Relaxed point defects in Mg3Al14O24 (Cm)

Each is one defect in a periodic cell, named by the atoms that it adds and removes. Nearby atoms may have rearranged, and its site needn't be the most stable one. Unless it was free, the lattice is the bulk crystal's, which may come from another functional.

One Al vacancy (Al41Mg9O72, net moment 3 μB), relaxed in r2SCAN:
122
Lattice="-3.3432 5.6791 7.2884 -5.9431 2.8395 -7.2919 -21.1725 -2.8395 -14.5872" pbc="T T T"
Mg -25.324 0 -18.844
O -24.285 0.002 -17.258
Al -26.244 2.837 -16.982
Al -23.322 -1.372 -16.599
Al -23.327 1.38 -16.601
O -22.136 0.011 -15.999
O -23.896 1.433 -14.843
O -19.31 0.007 -14.674
Al -18.073 1.463 -14.309
Al -27.373 4.28 -14.315
Al -22.867 0.006 -14.244
Al -24.445 2.826 -13.96
O -26.211 2.834 -13.657
O -21.58 -1.242 -13.485
O -21.576 1.262 -13.488
Al -20.234 0.005 -13.068
O -18.926 -1.243 -12.551
O -18.924 1.251 -12.544
O -23.613 2.835 -12.357
Al -16.097 2.842 -12.102
Al -25.4 5.68 -12.126
Al -17.743 -0.001 -11.864
Al -22.372 1.428 -11.812
Al -22.37 4.255 -11.807
Mg -19.382 2.848 -11.552
O -21.163 0.007 -11.289
O -16.492 -1.31 -11.215
O -16.506 1.296 -11.202
O -21.29 2.838 -11.213
O -25.776 4.151 -11.215
Al -15.205 -0.004 -10.623
Al -24.487 2.845 -10.615
O -13.921 1.259 -10.161
O -23.204 4.099 -10.154
O -23.203 1.578 -10.15
O -18.508 -0.003 -10.029
O -18.372 2.824 -9.939
Al -11.012 2.846 -9.691
Al -20.291 5.675 -9.677
Al -12.587 0.003 -9.411
Al -21.872 2.835 -9.403
Al -17.37 4.268 -9.367
Al -17.365 1.434 -9.293
Mg -14.333 2.862 -9.123
Mg -23.566 5.682 -9.082
O -16.156 -0.013 -9.035
O -20.82 1.414 -8.803
O -11.523 1.402 -8.846
O -20.853 4.26 -8.802
O -16.223 2.798 -8.682
O -13.267 0.008 -7.631
O -17.981 1.391 -7.551
O -22.575 2.833 -7.632
O -8.652 1.445 -7.549
O -13.38 2.838 -7.45
O -17.952 4.253 -7.55
Mg -15.205 0.007 -7.292
Mg -5.943 2.842 -7.274
Mg -15.197 5.672 -7.286
Al -12.08 1.441 -7.016
Al -16.955 2.832 -6.964
Al -21.428 4.234 -7.025
Al -12.08 4.246 -7.022
Al -9.227 2.853 -6.688
Al -18.491 5.682 -6.709
O -10.959 2.845 -6.592
O -20.263 5.681 -6.382
O -11.085 0.004 -6.297
O -20.39 2.837 -6.31
O -6.353 1.253 -6.188
O -15.668 1.58 -6.199
O -15.657 4.086 -6.204
Al -14.3 2.832 -5.822
O -13.108 1.528 -5.39
O -13.113 4.15 -5.389
O -8.349 -0.009 -5.124
O -17.657 2.834 -5.115
O -8.408 2.848 -5.075
O -17.671 5.677 -5.084
Al -10.156 5.676 -4.802
Al -7.153 1.435 -4.52
Al -7.157 4.249 -4.519
Al -16.432 4.263 -4.526
Al -16.432 7.09 -4.533
Mg -13.446 5.674 -4.261
O -5.935 -0.003 -4
O -15.231 2.837 -3.996
O -6.058 2.849 -3.949
O -15.352 5.674 -3.936
O -10.449 1.365 -3.748
O -10.462 4.314 -3.743
Al -9.342 2.839 -3.359
O -7.951 1.598 -2.868
O -7.951 4.09 -2.859
O -17.263 4.42 -2.868
O -12.424 5.694 -2.642
O -12.6 2.839 -2.517
Al -6.648 2.845 -2.127
Al -11.419 4.237 -2.06
Al -11.402 7.09 -1.993
Mg -8.367 5.658 -1.798
O -10.184 2.833 -1.712
O -5.592 1.437 -1.55
O -14.903 4.259 -1.515
O -5.588 4.266 -1.505
O -10.264 5.71 -1.395
O -2.698 1.415 -0.258
O -7.315 2.837 -0.332
O -11.996 4.263 -0.259
O -7.422 5.674 -0.098
Al -6.187 4.218 0.276
Al -10.986 5.679 0.333
O -5.14 2.839 1.004
O -9.685 4.423 1.093
Al -8.351 5.678 1.511
O -7.041 4.43 2.044
O -7.042 6.923 2.034
O -2.407 2.855 2.172
Al -5.863 5.681 2.73
O -4.622 4.38 3.394
O -6.615 5.684 4.559
O -4.261 5.7 5.551
